Relaxed surfaces of LuMn4Si2 (P42/mnm)

Miller indices refer to the conventional cell with roughly a = 7.1 Å, c = 3.9 Å. A slab's termination, or an adsorbate's site, needn't be the most stable one. Unless it was free, the lattice is the bulk crystal's, which may come from another functional.

A (211) slab (10 Lu, 40 Mn and 20 Si atoms, net moment 0.7 μB), relaxed in r2SCAN:
70
Lattice="8.4124 0 0 -3.527 10.1407 0 0 0 27.0229" pbc="T T F"
Mn 4.741 1.061 7.591
Si 3.421 3.129 7.691
Mn 2.53 8.791 7.831
Si -0.769 2.551 8.095
Mn 1.224 4.025 8.12
Mn 0.85 6.682 8.308
Mn -1.235 4.948 8.521
Mn -1.696 7.544 8.537
Lu 1.531 0.883 8.62
Si 0.231 9.103 8.586
Lu 3.938 5.802 8.653
Mn 5.451 2.979 9.128
Si 4.611 8.643 9.105
Mn 6.833 0.635 9.294
Mn 2.961 3.174 10.16
Si 1.633 5.262 10.247
Mn 4.307 0.795 10.258
Si 5.897 4.854 10.679
Mn -0.532 6.311 10.722
Mn -0.922 8.939 10.839
Lu 2.232 8.118 10.946
Lu -0.214 3.006 11.036
Mn 5.396 7.262 11.026
Mn -3.433 9.909 11.227
Si 2.119 1.19 11.372
Si 6.293 0.76 11.713
Mn 3.673 5.245 11.68
Mn 5.013 2.871 11.854
Mn 1.208 5.475 12.67
Si -0.051 7.605 12.749
Mn 2.527 3.116 12.851
Si 4.155 7.175 13.151
Mn -2.252 8.616 13.241
Lu 4.004 0.266 13.511
Mn 0.821 1.11 13.465
Lu 6.446 5.336 13.511
Mn 3.659 9.561 13.558
Mn 6.732 2.056 13.782
Si 0.325 3.497 13.872
Mn 1.953 7.556 14.172
Si 4.531 3.067 14.274
Mn 3.272 5.197 14.353
Mn -0.533 7.801 15.169
Mn 0.808 5.427 15.343
Si -1.812 9.912 15.31
Si 2.361 9.482 15.651
Mn 7.913 0.763 15.796
Mn -0.916 3.409 15.997
Lu 4.694 7.666 15.987
Lu 2.248 2.553 16.077
Mn 5.403 1.732 16.184
Mn 5.012 4.36 16.301
Si -1.416 5.818 16.344
Si 2.847 5.41 16.776
Mn 0.173 9.876 16.765
Mn 1.519 7.498 16.863
Mn -2.353 10.037 17.729
Si -0.13 2.029 17.918
Mn -0.97 7.692 17.895
Si 4.249 1.569 18.437
Lu 0.542 4.869 18.37
Lu 2.949 9.788 18.403
Mn 6.176 3.128 18.486
Mn 5.716 5.723 18.502
Mn 3.63 3.99 18.715
Mn 3.257 6.646 18.903
Si 5.249 8.121 18.928
Mn 1.95 1.881 19.192
Si 1.059 7.543 19.332
Mn -0.261 9.611 19.432

A (221) slab (10 Lu, 40 Mn and 20 Si atoms, net moment 0.3 μB), relaxed in r2SCAN with the first 24 atoms held:
70
Lattice="10.5767 0 0 5.2883 9.3438 0 0 0 25.8029" pbc="T T F"
Mn 2.988 3.996 10.918
Mn 7.588 3.996 10.918
Lu 5.288 6.351 10.89
Si 8.341 6.351 10.89
Si 12.812 6.351 10.89
Mn 3.933 1.484 11.174
Mn 6.644 1.484 11.174
Si 5.288 3.498 11.643
Lu 10.577 7.938 11.98
Si 10.577 3.035 12.317
Mn 9.221 5.049 12.786
Mn 11.932 5.049 12.786
Mn 2.3 2.537 13.042
Mn 8.277 2.537 13.042
Si 3.053 0.182 13.07
Si 7.524 0.182 13.07
Lu 10.577 0.182 13.07
Mn 7.588 7.171 13.098
Mn 13.565 7.171 13.098
Mn 3.933 4.659 13.354
Mn 6.644 4.659 13.354
Si 5.288 6.673 13.823
Lu 5.288 1.77 14.16
Si 10.577 6.211 14.496
Lu 10.577 1.629 7.942
Si 5.288 6.04 7.924
Mn 6.615 8.078 8.379
Mn 14.538 8.078 8.379
Mn 2.948 0.84 8.619
Mn 7.629 0.84 8.619
Si 2.24 3.222 8.638
Si 8.337 3.222 8.638
Mn 7.602 5.577 8.622
Mn 13.552 5.577 8.622
Lu 5.288 3.296 8.847
Mn 9.229 7.659 8.925
Mn 11.925 7.659 8.925
Si 5.288 0.382 9.365
Lu 10.577 4.738 9.874
Si 5.288 9.209 10.198
Mn 1.356 1.913 10.592
Mn 9.221 1.913 10.592
Mn 7.612 8.729 10.856
Mn 13.542 8.729 10.856
Mn 9.231 8.245 14.984
Mn 11.922 8.245 14.984
Lu 10.577 3.356 15.188
Mn 8.279 5.7 15.227
Mn 12.874 5.7 15.227
Mn 2.297 0.964 15.277
Mn 8.28 0.964 15.277
Si 3.025 3.344 15.28
Si 7.552 3.344 15.28
Mn 6.657 7.767 15.583
Mn 14.496 7.767 15.583
Si 10.577 0.448 16.007
Lu 5.288 4.955 16.302
Si 10.577 9.337 16.838
Mn 3.967 2.075 17.202
Mn 6.61 2.075 17.202
Lu 10.577 6.415 17.313
Si 7.537 6.47 17.493
Si 13.617 6.47 17.493
Mn 8.215 8.825 17.474
Mn 12.938 8.825 17.474
Mn 1.355 1.722 17.646
Mn 9.221 1.722 17.646
Mn 8.243 4.161 17.567
Mn 12.91 4.161 17.567
Si 10.577 3.696 18.198
